Relaxed structures: Ta(110) on YF3(001) (β-YF3 structure)

The metal film is strained to fit the substrate, and the learned potential PET-MAD placed it. DFT then relaxed the substrate's upper half and the film's two nearest planes, with the rest of the film rigid.

The substrate's slab alone (48 F and 16 Y atoms), relaxed in r2SCAN+rVV10:
64
Lattice="6.3644 0 0 0 13.6768 0 0 0 28.6847" pbc="T T F"
F 2.522 0.232 5.5
F 2.521 3.185 5.501
F 2.522 7.071 5.5
F 2.521 10.023 5.501
F 0.271 5.128 6.167
F 0.271 11.967 6.167
Y 3.981 1.709 6.3
Y 3.981 8.547 6.3
Y 2.377 5.128 6.665
Y 2.377 11.966 6.665
F 6.081 1.709 6.825
F 6.081 8.548 6.825
F 4.338 3.858 6.897
F 4.338 6.398 6.897
F 4.338 10.697 6.897
F 4.338 13.237 6.897
F 1.156 3.779 8.04
F 1.156 6.478 8.039
F 1.156 10.618 8.04
F 1.156 13.316 8.039
F 3.018 1.71 8.199
Y 5.627 5.129 8.245
F 3.018 8.548 8.199
Y 5.627 11.967 8.245
Y 0.832 1.71 8.853
Y 0.832 8.548 8.853
F 3.321 5.129 8.955
F 3.321 11.967 8.955
F 5.308 0.432 9.094
F 5.308 2.987 9.094
F 5.308 7.271 9.094
F 5.308 9.825 9.094
F 2.146 0.429 10.251
F 2.146 2.99 10.251
F 2.146 7.268 10.251
F 2.146 9.828 10.251
F 0.238 5.129 10.382
F 0.238 11.968 10.382
Y 3.988 1.71 10.508
Y 3.988 8.548 10.508
F 6.201 1.709 11.141
Y 2.464 5.129 11.101
F 6.201 8.548 11.141
Y 2.464 11.967 11.101
F 4.366 3.786 11.297
F 4.366 6.471 11.297
F 4.366 10.625 11.297
F 4.366 13.31 11.297
F 2.905 1.709 12.525
F 1.178 3.856 12.462
F 1.178 6.401 12.461
F 2.905 8.548 12.525
F 1.178 10.694 12.462
F 1.178 13.24 12.461
Y 5.582 5.128 12.679
Y 5.582 11.967 12.679
Y 0.797 1.709 13.042
Y 0.797 8.548 13.042
F 3.479 5.129 13.181
F 3.479 11.967 13.181
F 5.708 0.233 13.842
F 5.707 3.185 13.842
F 5.708 7.071 13.842
F 5.707 10.024 13.842

The strained film alone (48 Ta atoms), relaxed in r2SCAN+rVV10:
48
Lattice="6.3644 0 0 0 13.6768 0 0 0 28.6847" pbc="T T F"
Ta 2.316 0.575 16.063
Ta 5.499 0.575 16.063
Ta 0.725 2.854 16.063
Ta 3.908 2.854 16.063
Ta 2.316 5.134 16.063
Ta 5.499 5.134 16.063
Ta 0.725 7.413 16.063
Ta 3.908 7.413 16.063
Ta 2.316 9.693 16.063
Ta 5.499 9.693 16.063
Ta 0.725 11.972 16.063
Ta 3.908 11.972 16.063
Ta 0.722 0.572 18.392
Ta 3.904 0.572 18.392
Ta 2.313 2.852 18.392
Ta 5.495 2.852 18.392
Ta 0.722 5.131 18.392
Ta 3.904 5.131 18.392
Ta 2.313 7.41 18.392
Ta 5.495 7.41 18.392
Ta 0.722 9.69 18.392
Ta 3.904 9.69 18.392
Ta 2.313 11.969 18.392
Ta 5.495 11.969 18.392
Ta 2.311 0.567 20.76
Ta 5.494 0.567 20.76
Ta 0.72 2.847 20.76
Ta 3.902 2.847 20.76
Ta 2.311 5.126 20.76
Ta 5.494 5.126 20.76
Ta 0.72 7.405 20.76
Ta 3.902 7.405 20.76
Ta 2.311 9.685 20.76
Ta 5.494 9.685 20.76
Ta 0.72 11.964 20.76
Ta 3.902 11.964 20.76
Ta 0.72 0.567 23.09
Ta 3.903 0.567 23.09
Ta 2.311 2.847 23.09
Ta 5.494 2.847 23.09
Ta 0.72 5.126 23.09
Ta 3.903 5.126 23.09
Ta 2.311 7.405 23.09
Ta 5.494 7.405 23.09
Ta 0.72 9.685 23.09
Ta 3.903 9.685 23.09
Ta 2.311 11.964 23.09
Ta 5.494 11.964 23.09
